Relaxed structures from a DFT study of Ir(EtCp)(chd) adsorbed on Ir(111)

They can include metastable forms and reference structures, such as a clean host or a free molecule. Learned potentials proposed many of the starting structures, and made any amorphous part.

A slab (C13H17Ir151), relaxed in rev-vdW-DF2 with the first 100 atoms held:
181
Lattice="13.643 0 0 -6.8215 11.8152 0 0 0 32.5" pbc="T T F"
Ir 1.364 0.788 6
Ir 4.093 0.788 6
Ir 6.821 0.788 6
Ir 9.55 0.788 6
Ir 12.279 0.788 6
Ir 0 3.151 6
Ir 2.729 3.151 6
Ir 5.457 3.151 6
Ir 8.186 3.151 6
Ir 10.914 3.151 6
Ir -1.364 5.514 6
Ir 1.364 5.514 6
Ir 4.093 5.514 6
Ir 6.822 5.514 6
Ir 9.55 5.514 6
Ir -2.729 7.877 6
Ir 0 7.877 6
Ir 2.729 7.877 6
Ir 5.457 7.877 6
Ir 8.186 7.877 6
Ir -4.093 10.24 6
Ir -1.364 10.24 6
Ir 1.364 10.24 6
Ir 4.093 10.24 6
Ir 6.822 10.24 6
Ir 0 0 8.228
Ir 2.729 0 8.228
Ir 5.457 0 8.228
Ir 8.186 0 8.228
Ir 10.914 0 8.228
Ir -1.364 2.363 8.228
Ir 1.364 2.363 8.228
Ir 4.093 2.363 8.228
Ir 6.822 2.363 8.228
Ir 9.55 2.363 8.228
Ir -2.729 4.726 8.228
Ir 0 4.726 8.228
Ir 2.729 4.726 8.228
Ir 5.457 4.726 8.228
Ir 8.186 4.726 8.228
Ir -4.093 7.089 8.228
Ir -1.364 7.089 8.228
Ir 1.364 7.089 8.228
Ir 4.093 7.089 8.228
Ir 6.821 7.089 8.228
Ir -5.457 9.452 8.228
Ir -2.729 9.452 8.228
Ir 0 9.452 8.228
Ir 2.729 9.452 8.228
Ir 5.457 9.452 8.228
Ir 0 1.575 10.456
Ir 2.729 1.575 10.456
Ir 5.457 1.575 10.456
Ir 8.186 1.575 10.456
Ir 10.914 1.575 10.456
Ir -1.364 3.938 10.456
Ir 1.364 3.938 10.456
Ir 4.093 3.938 10.456
Ir 6.822 3.938 10.456
Ir 9.55 3.938 10.456
Ir -2.729 6.301 10.456
Ir 0 6.301 10.456
Ir 2.729 6.301 10.456
Ir 5.457 6.301 10.456
Ir 8.186 6.301 10.456
Ir -4.093 8.665 10.456
Ir -1.364 8.665 10.456
Ir 1.364 8.665 10.456
Ir 4.093 8.665 10.456
Ir 6.821 8.665 10.456
Ir -5.457 11.027 10.456
Ir -2.729 11.027 10.456
Ir 0 11.027 10.456
Ir 2.729 11.027 10.456
Ir 5.457 11.027 10.456
Ir 1.364 0.788 12.684
Ir 4.093 0.788 12.684
Ir 6.821 0.788 12.684
Ir 9.55 0.788 12.684
Ir 12.279 0.788 12.684
Ir 0 3.151 12.684
Ir 2.729 3.151 12.684
Ir 5.457 3.151 12.684
Ir 8.186 3.151 12.684
Ir 10.914 3.151 12.684
Ir -1.364 5.514 12.684
Ir 1.364 5.514 12.684
Ir 4.093 5.514 12.684
Ir 6.822 5.514 12.684
Ir 9.55 5.514 12.684
Ir -2.729 7.877 12.684
Ir 0 7.877 12.684
Ir 2.729 7.877 12.684
Ir 5.457 7.877 12.684
Ir 8.186 7.877 12.684
Ir -4.093 10.24 12.684
Ir -1.364 10.24 12.684
Ir 1.364 10.24 12.684
Ir 4.093 10.24 12.684
Ir 6.822 10.24 12.684
Ir 0.003 -0.001 14.902
Ir 10.918 0.001 14.9
Ir -1.361 2.362 14.904
Ir 1.367 2.361 14.903
Ir 4.094 2.361 14.902
Ir 6.825 2.358 14.902
Ir 9.554 2.361 14.901
Ir -2.726 4.723 14.902
Ir 0.003 4.723 14.902
Ir 2.731 4.724 14.902
Ir 5.46 4.724 14.904
Ir 8.188 4.724 14.903
Ir -4.091 7.087 14.903
Ir -1.361 7.086 14.901
Ir 1.365 7.09 14.905
Ir 4.095 7.088 14.903
Ir 6.824 7.087 14.905
Ir -5.455 9.451 14.902
Ir -2.725 9.453 14.898
Ir -0.001 9.461 14.916
Ir 2.729 9.453 14.9
Ir 5.46 9.451 14.902
Ir -4.087 11.814 14.906
Ir -1.354 11.812 14.92
Ir 1.357 11.808 14.924
Ir 0.002 1.575 17.088
Ir 2.728 1.577 17.09
Ir 5.456 1.595 17.082
Ir 8.194 1.593 17.085
Ir 10.918 1.575 17.089
Ir -1.363 3.937 17.088
Ir 1.365 3.936 17.089
Ir 4.094 3.938 17.089
Ir 6.823 3.938 17.091
Ir 9.552 3.938 17.089
Ir -2.731 6.296 17.089
Ir 0.002 6.296 17.093
Ir 2.734 6.297 17.088
Ir 5.459 6.301 17.088
Ir 8.187 6.3 17.088
Ir -1.379 8.64 17.075
Ir -4.098 8.66 17.088
Ir 1.378 8.652 17.079
Ir 4.098 8.662 17.089
Ir 6.822 8.663 17.088
Ir -5.459 11.026 17.089
Ir -2.748 11.024 17.083
Ir 2.753 11.028 17.08
Ir 5.46 11.027 17.088
Ir 0.006 11.021 17.184
C 0.021 10.946 19.502
H 7.209 0.16 19.594
H 0.112 6.725 19.634
H -2.205 11.272 19.799
C 0.832 9.794 19.939
H 1.918 9.751 19.884
C -1.349 10.603 19.875
H 2.47 7.37 20.115
C -0.026 8.714 20.313
C -1.38 9.242 20.3
H -2.276 8.667 20.526
C 0.342 7.29 20.57
C 1.804 7.061 20.936
H 1.991 5.995 21.122
H -0.334 6.874 21.336
H 2.082 7.628 21.838
Ir -0.223 10.329 21.821
H 2.235 11.098 23.029
H 7.171 0.951 23.176
C 1.256 10.736 23.355
C 0.202 11.709 23.406
H -2.103 9.235 23.54
H -2.012 11.777 23.517
C -1.123 9.714 23.636
C -1.115 11.16 23.564
H 2 8.831 24.008
H -0.12 7.913 24.21
C 1.28 9.589 24.35
C -0.125 8.974 24.504
H 1.657 9.959 25.321
H -0.465 9.002 25.555

A slab (C13H17Ir151), relaxed in rev-vdW-DF2 with the first 100 atoms held:
181
Lattice="13.643 0 0 -6.8215 11.8152 0 0 0 32.5" pbc="T T F"
Ir 1.364 0.788 6
Ir 4.093 0.788 6
Ir 6.821 0.788 6
Ir 9.55 0.788 6
Ir 12.279 0.788 6
Ir 0 3.151 6
Ir 2.729 3.151 6
Ir 5.457 3.151 6
Ir 8.186 3.151 6
Ir 10.914 3.151 6
Ir -1.364 5.514 6
Ir 1.364 5.514 6
Ir 4.093 5.514 6
Ir 6.822 5.514 6
Ir 9.55 5.514 6
Ir -2.729 7.877 6
Ir 0 7.877 6
Ir 2.729 7.877 6
Ir 5.457 7.877 6
Ir 8.186 7.877 6
Ir -4.093 10.24 6
Ir -1.364 10.24 6
Ir 1.364 10.24 6
Ir 4.093 10.24 6
Ir 6.822 10.24 6
Ir 0 0 8.228
Ir 2.729 0 8.228
Ir 5.457 0 8.228
Ir 8.186 0 8.228
Ir 10.914 0 8.228
Ir -1.364 2.363 8.228
Ir 1.364 2.363 8.228
Ir 4.093 2.363 8.228
Ir 6.822 2.363 8.228
Ir 9.55 2.363 8.228
Ir -2.729 4.726 8.228
Ir 0 4.726 8.228
Ir 2.729 4.726 8.228
Ir 5.457 4.726 8.228
Ir 8.186 4.726 8.228
Ir -4.093 7.089 8.228
Ir -1.364 7.089 8.228
Ir 1.364 7.089 8.228
Ir 4.093 7.089 8.228
Ir 6.821 7.089 8.228
Ir -5.457 9.452 8.228
Ir -2.729 9.452 8.228
Ir 0 9.452 8.228
Ir 2.729 9.452 8.228
Ir 5.457 9.452 8.228
Ir 0 1.575 10.456
Ir 2.729 1.575 10.456
Ir 5.457 1.575 10.456
Ir 8.186 1.575 10.456
Ir 10.914 1.575 10.456
Ir -1.364 3.938 10.456
Ir 1.364 3.938 10.456
Ir 4.093 3.938 10.456
Ir 6.822 3.938 10.456
Ir 9.55 3.938 10.456
Ir -2.729 6.301 10.456
Ir 0 6.301 10.456
Ir 2.729 6.301 10.456
Ir 5.457 6.301 10.456
Ir 8.186 6.301 10.456
Ir -4.093 8.665 10.456
Ir -1.364 8.665 10.456
Ir 1.364 8.665 10.456
Ir 4.093 8.665 10.456
Ir 6.821 8.665 10.456
Ir -5.457 11.027 10.456
Ir -2.729 11.027 10.456
Ir 0 11.027 10.456
Ir 2.729 11.027 10.456
Ir 5.457 11.027 10.456
Ir 1.364 0.788 12.684
Ir 4.093 0.788 12.684
Ir 6.821 0.788 12.684
Ir 9.55 0.788 12.684
Ir 12.279 0.788 12.684
Ir 0 3.151 12.684
Ir 2.729 3.151 12.684
Ir 5.457 3.151 12.684
Ir 8.186 3.151 12.684
Ir 10.914 3.151 12.684
Ir -1.364 5.514 12.684
Ir 1.364 5.514 12.684
Ir 4.093 5.514 12.684
Ir 6.822 5.514 12.684
Ir 9.55 5.514 12.684
Ir -2.729 7.877 12.684
Ir 0 7.877 12.684
Ir 2.729 7.877 12.684
Ir 5.457 7.877 12.684
Ir 8.186 7.877 12.684
Ir -4.093 10.24 12.684
Ir -1.364 10.24 12.684
Ir 1.364 10.24 12.684
Ir 4.093 10.24 12.684
Ir 6.822 10.24 12.684
Ir -1.365 2.364 14.907
Ir 1.366 2.362 14.902
Ir 4.095 2.361 14.905
Ir 6.824 2.362 14.904
Ir 9.554 2.363 14.906
Ir -2.726 4.74 14.921
Ir -0.001 4.727 14.898
Ir 2.731 4.725 14.903
Ir 5.461 4.725 14.902
Ir 8.193 4.728 14.903
Ir -4.079 7.08 14.922
Ir -1.375 7.08 14.923
Ir 1.363 7.089 14.905
Ir 4.096 7.088 14.903
Ir 6.827 7.089 14.904
Ir -5.455 9.447 14.905
Ir -2.727 9.444 14.899
Ir 0.002 9.447 14.905
Ir 2.731 9.45 14.903
Ir 5.46 9.45 14.903
Ir -6.821 11.813 14.9
Ir -4.092 11.813 14.898
Ir -1.361 11.813 14.899
Ir 1.367 11.813 14.901
Ir 4.095 11.813 14.902
Ir 0.002 1.571 17.089
Ir 2.73 1.573 17.088
Ir 5.458 1.575 17.088
Ir 8.184 1.569 17.091
Ir 10.917 1.57 17.088
Ir -1.345 3.925 17.08
Ir 1.369 3.936 17.087
Ir 4.095 3.937 17.088
Ir 6.818 3.937 17.089
Ir 9.536 3.924 17.077
Ir 0.02 6.293 17.079
Ir 2.733 6.301 17.09
Ir 5.459 6.301 17.09
Ir 8.173 6.301 17.087
Ir -4.094 8.672 17.081
Ir -1.363 8.678 17.084
Ir 1.369 8.664 17.091
Ir 4.094 8.664 17.089
Ir 6.819 8.665 17.09
Ir -5.457 11.03 17.087
Ir -2.728 11.032 17.079
Ir 0.002 11.029 17.09
Ir 2.729 11.026 17.089
Ir 5.458 11.026 17.089
Ir -2.724 6.301 17.279
H 9.662 4.409 19.438
C -2.67 6.16 19.388
H -0.628 7.129 19.543
H -2.551 10.571 19.644
H -3.633 6.907 19.666
H -2.278 4.107 19.824
H -5.045 9.61 19.826
C 10.532 4.81 19.995
C -1.471 6.698 20.09
H -0.247 10.994 20.188
H 0.137 9.3 20.535
C -2.99 10.133 20.542
C -4.321 9.626 20.643
C 0.058 10.3 20.987
Ir -2.95 7.908 21.053
H 1.059 10.605 21.32
C 10.202 4.926 21.481
C -1.414 6.493 21.503
H 9.124 5.102 21.625
C -2.326 9.906 21.79
H 10.441 3.98 21.999
C -4.539 9.125 21.97
C -2.654 6.06 22.1
H -0.548 6.828 22.08
C -0.93 10.309 22.154
H 8.178 8.715 22.36
H -0.984 11.327 22.583
C -3.292 9.272 22.673
H -0.573 9.658 22.97
H -2.718 6.135 23.191
H -3.102 8.989 23.707

A slab (C13H17Ir151), relaxed in rev-vdW-DF2 with the first 100 atoms held:
181
Lattice="13.643 0 0 -6.8215 11.8152 0 0 0 32.5" pbc="T T F"
Ir 1.364 0.788 6
Ir 4.093 0.788 6
Ir 6.821 0.788 6
Ir 9.55 0.788 6
Ir 12.279 0.788 6
Ir 0 3.151 6
Ir 2.729 3.151 6
Ir 5.457 3.151 6
Ir 8.186 3.151 6
Ir 10.914 3.151 6
Ir -1.364 5.514 6
Ir 1.364 5.514 6
Ir 4.093 5.514 6
Ir 6.822 5.514 6
Ir 9.55 5.514 6
Ir -2.729 7.877 6
Ir 0 7.877 6
Ir 2.729 7.877 6
Ir 5.457 7.877 6
Ir 8.186 7.877 6
Ir -4.093 10.24 6
Ir -1.364 10.24 6
Ir 1.364 10.24 6
Ir 4.093 10.24 6
Ir 6.822 10.24 6
Ir 0 0 8.228
Ir 2.729 0 8.228
Ir 5.457 0 8.228
Ir 8.186 0 8.228
Ir 10.914 0 8.228
Ir -1.364 2.363 8.228
Ir 1.364 2.363 8.228
Ir 4.093 2.363 8.228
Ir 6.822 2.363 8.228
Ir 9.55 2.363 8.228
Ir -2.729 4.726 8.228
Ir 0 4.726 8.228
Ir 2.729 4.726 8.228
Ir 5.457 4.726 8.228
Ir 8.186 4.726 8.228
Ir -4.093 7.089 8.228
Ir -1.364 7.089 8.228
Ir 1.364 7.089 8.228
Ir 4.093 7.089 8.228
Ir 6.821 7.089 8.228
Ir -5.457 9.452 8.228
Ir -2.729 9.452 8.228
Ir 0 9.452 8.228
Ir 2.729 9.452 8.228
Ir 5.457 9.452 8.228
Ir 0 1.575 10.456
Ir 2.729 1.575 10.456
Ir 5.457 1.575 10.456
Ir 8.186 1.575 10.456
Ir 10.914 1.575 10.456
Ir -1.364 3.938 10.456
Ir 1.364 3.938 10.456
Ir 4.093 3.938 10.456
Ir 6.822 3.938 10.456
Ir 9.55 3.938 10.456
Ir -2.729 6.301 10.456
Ir 0 6.301 10.456
Ir 2.729 6.301 10.456
Ir 5.457 6.301 10.456
Ir 8.186 6.301 10.456
Ir -4.093 8.665 10.456
Ir -1.364 8.665 10.456
Ir 1.364 8.665 10.456
Ir 4.093 8.665 10.456
Ir 6.821 8.665 10.456
Ir -5.457 11.027 10.456
Ir -2.729 11.027 10.456
Ir 0 11.027 10.456
Ir 2.729 11.027 10.456
Ir 5.457 11.027 10.456
Ir 1.364 0.788 12.684
Ir 4.093 0.788 12.684
Ir 6.821 0.788 12.684
Ir 9.55 0.788 12.684
Ir 12.279 0.788 12.684
Ir 0 3.151 12.684
Ir 2.729 3.151 12.684
Ir 5.457 3.151 12.684
Ir 8.186 3.151 12.684
Ir 10.914 3.151 12.684
Ir -1.364 5.514 12.684
Ir 1.364 5.514 12.684
Ir 4.093 5.514 12.684
Ir 6.822 5.514 12.684
Ir 9.55 5.514 12.684
Ir -2.729 7.877 12.684
Ir 0 7.877 12.684
Ir 2.729 7.877 12.684
Ir 5.457 7.877 12.684
Ir 8.186 7.877 12.684
Ir -4.093 10.24 12.684
Ir -1.364 10.24 12.684
Ir 1.364 10.24 12.684
Ir 4.093 10.24 12.684
Ir 6.822 10.24 12.684
Ir -1.363 2.373 14.921
Ir 1.362 2.362 14.902
Ir 4.093 2.362 14.905
Ir 6.823 2.361 14.901
Ir 9.555 2.358 14.897
Ir -2.727 4.724 14.919
Ir -0.011 4.722 14.911
Ir 2.727 4.725 14.904
Ir 5.458 4.725 14.901
Ir 8.187 4.729 14.898
Ir -4.082 7.08 14.923
Ir -1.374 7.078 14.91
Ir 1.369 7.091 14.897
Ir 4.097 7.089 14.899
Ir 6.826 7.09 14.902
Ir -5.456 9.45 14.904
Ir -2.728 9.447 14.902
Ir 0.001 9.449 14.902
Ir 2.733 9.452 14.899
Ir 5.461 9.451 14.904
Ir -6.82 11.813 14.904
Ir -4.091 11.814 14.904
Ir -1.364 11.813 14.904
Ir 1.366 11.813 14.901
Ir 4.097 11.814 14.901
Ir 0.008 1.567 17.089
Ir 2.731 1.574 17.089
Ir 5.457 1.574 17.087
Ir 8.182 1.569 17.088
Ir 10.907 1.562 17.085
Ir 1.38 3.932 17.086
Ir 4.092 3.939 17.089
Ir 6.815 3.938 17.088
Ir 9.51 3.914 17.064
Ir 0.034 6.323 17.06
Ir 2.737 6.304 17.088
Ir 5.46 6.302 17.088
Ir 8.172 6.298 17.086
Ir -4.095 8.674 17.089
Ir -1.359 8.683 17.085
Ir 1.372 8.672 17.085
Ir 4.095 8.665 17.088
Ir 6.822 8.665 17.089
Ir -5.455 11.027 17.091
Ir -2.728 11.028 17.09
Ir 0.001 11.029 17.088
Ir 2.73 11.027 17.087
Ir 5.459 11.025 17.088
Ir -1.358 3.933 17.17
Ir -2.719 6.308 17.168
C -1.784 4.4 19.381
C -2.421 5.75 19.358
H 11.252 3.505 19.557
H 10.149 5.854 19.57
H 1.791 6.459 19.711
C -0.482 4.57 20.031
C -1.444 6.663 19.967
H -1.583 7.74 20.045
H 0.252 3.775 20.156
C -0.206 5.971 20.215
H 0.717 8.66 20.158
C 1.119 6.564 20.59
C 1.059 8.032 20.998
H 2.056 8.392 21.288
H 1.572 5.947 21.385
Ir -1.744 5.306 21.666
H 0.372 8.188 21.843
H 9.444 5.536 23.095
H -2.669 7.554 23.082
H 10.635 3.243 23.179
H -0.48 3.339 23.207
C 11.177 4.178 23.33
C -3.127 5.453 23.287
C -2.233 6.579 23.325
C -1.03 4.268 23.391
H 0.698 5.366 24.02
H -0.39 7.416 24.036
C -0.352 5.247 24.329
C -1.082 6.605 24.312
H -0.328 4.819 25.348
H -1.472 6.86 25.314

A slab (C13H17Ir151), relaxed in rev-vdW-DF2 with the first 100 atoms held:
181
Lattice="13.643 0 0 -6.8215 11.8152 0 0 0 32.5" pbc="T T F"
Ir 1.364 0.788 6
Ir 4.093 0.788 6
Ir 6.821 0.788 6
Ir 9.55 0.788 6
Ir 12.279 0.788 6
Ir 0 3.151 6
Ir 2.729 3.151 6
Ir 5.457 3.151 6
Ir 8.186 3.151 6
Ir 10.914 3.151 6
Ir -1.364 5.514 6
Ir 1.364 5.514 6
Ir 4.093 5.514 6
Ir 6.822 5.514 6
Ir 9.55 5.514 6
Ir -2.729 7.877 6
Ir 0 7.877 6
Ir 2.729 7.877 6
Ir 5.457 7.877 6
Ir 8.186 7.877 6
Ir -4.093 10.24 6
Ir -1.364 10.24 6
Ir 1.364 10.24 6
Ir 4.093 10.24 6
Ir 6.822 10.24 6
Ir 0 0 8.228
Ir 2.729 0 8.228
Ir 5.457 0 8.228
Ir 8.186 0 8.228
Ir 10.914 0 8.228
Ir -1.364 2.363 8.228
Ir 1.364 2.363 8.228
Ir 4.093 2.363 8.228
Ir 6.822 2.363 8.228
Ir 9.55 2.363 8.228
Ir -2.729 4.726 8.228
Ir 0 4.726 8.228
Ir 2.729 4.726 8.228
Ir 5.457 4.726 8.228
Ir 8.186 4.726 8.228
Ir -4.093 7.089 8.228
Ir -1.364 7.089 8.228
Ir 1.364 7.089 8.228
Ir 4.093 7.089 8.228
Ir 6.821 7.089 8.228
Ir -5.457 9.452 8.228
Ir -2.729 9.452 8.228
Ir 0 9.452 8.228
Ir 2.729 9.452 8.228
Ir 5.457 9.452 8.228
Ir 0 1.575 10.456
Ir 2.729 1.575 10.456
Ir 5.457 1.575 10.456
Ir 8.186 1.575 10.456
Ir 10.914 1.575 10.456
Ir -1.364 3.938 10.456
Ir 1.364 3.938 10.456
Ir 4.093 3.938 10.456
Ir 6.822 3.938 10.456
Ir 9.55 3.938 10.456
Ir -2.729 6.301 10.456
Ir 0 6.301 10.456
Ir 2.729 6.301 10.456
Ir 5.457 6.301 10.456
Ir 8.186 6.301 10.456
Ir -4.093 8.665 10.456
Ir -1.364 8.665 10.456
Ir 1.364 8.665 10.456
Ir 4.093 8.665 10.456
Ir 6.821 8.665 10.456
Ir -5.457 11.027 10.456
Ir -2.729 11.027 10.456
Ir 0 11.027 10.456
Ir 2.729 11.027 10.456
Ir 5.457 11.027 10.456
Ir 1.364 0.788 12.684
Ir 4.093 0.788 12.684
Ir 6.821 0.788 12.684
Ir 9.55 0.788 12.684
Ir 12.279 0.788 12.684
Ir 0 3.151 12.684
Ir 2.729 3.151 12.684
Ir 5.457 3.151 12.684
Ir 8.186 3.151 12.684
Ir 10.914 3.151 12.684
Ir -1.364 5.514 12.684
Ir 1.364 5.514 12.684
Ir 4.093 5.514 12.684
Ir 6.822 5.514 12.684
Ir 9.55 5.514 12.684
Ir -2.729 7.877 12.684
Ir 0 7.877 12.684
Ir 2.729 7.877 12.684
Ir 5.457 7.877 12.684
Ir 8.186 7.877 12.684
Ir -4.093 10.24 12.684
Ir -1.364 10.24 12.684
Ir 1.364 10.24 12.684
Ir 4.093 10.24 12.684
Ir 6.822 10.24 12.684
Ir -1.359 2.363 14.904
Ir 1.364 2.364 14.905
Ir 4.095 2.362 14.902
Ir 6.824 2.362 14.905
Ir 9.554 2.361 14.898
Ir -2.72 4.727 14.899
Ir 0.004 4.739 14.922
Ir 2.725 4.726 14.903
Ir 5.459 4.725 14.903
Ir 8.189 4.726 14.899
Ir -4.087 7.09 14.906
Ir -1.349 7.08 14.923
Ir 1.353 7.081 14.921
Ir 4.092 7.088 14.907
Ir 6.824 7.089 14.901
Ir -2.726 9.448 14.905
Ir 0.003 9.446 14.898
Ir 2.731 9.448 14.906
Ir -5.454 9.451 14.902
Ir 5.46 9.452 14.902
Ir -6.819 11.814 14.904
Ir -4.091 11.814 14.903
Ir -1.362 11.813 14.903
Ir 1.367 11.813 14.903
Ir 4.096 11.813 14.901
Ir 0.002 1.571 17.091
Ir 2.729 1.575 17.09
Ir 5.458 1.576 17.088
Ir 8.188 1.575 17.087
Ir 10.913 1.572 17.088
Ir -1.369 3.931 17.083
Ir 1.373 3.926 17.087
Ir 4.098 3.934 17.087
Ir 6.823 3.938 17.089
Ir 9.547 3.935 17.079
Ir -2.739 6.293 17.082
Ir 2.746 6.294 17.076
Ir 5.464 6.302 17.09
Ir 8.186 6.301 17.089
Ir -4.095 8.666 17.09
Ir -1.366 8.684 17.078
Ir 1.369 8.689 17.081
Ir 4.098 8.666 17.088
Ir 6.824 8.664 17.089
Ir -5.456 11.026 17.089
Ir -2.729 11.03 17.091
Ir 0 11.03 17.089
Ir 2.732 11.031 17.09
Ir 5.458 11.027 17.088
Ir -0.002 6.306 17.279
H 2.272 6.181 19.436
C 0.097 6.421 19.389
H -1.774 7.688 19.547
H 9.883 4.284 19.65
H -0.057 5.213 19.667
H 11.978 2.625 19.829
H 1.667 7.802 19.822
C 1.485 6.727 19.993
C -0.974 7.181 20.092
H 8.34 6.042 20.199
C 10.484 4.128 20.547
H -4.044 7.241 20.54
C 11.597 3.239 20.646
C 8.783 6.66 20.995
Ir -1.263 5.293 21.057
H 8.009 7.365 21.33
C 1.555 6.384 21.479
C -0.824 7.335 21.506
H 1.951 5.366 21.623
C 10.343 4.814 21.796
C -1.502 3.306 21.973
H 2.25 7.071 21.995
C 0.179 6.487 22.101
H -1.551 7.911 22.083
C 9.285 5.81 22.162
H -0.677 2.716 22.361
H 8.44 5.244 22.596
C -2.261 4.304 22.678
H 9.666 6.451 22.975
H 0.15 6.394 23.192
H -2.112 4.611 23.711
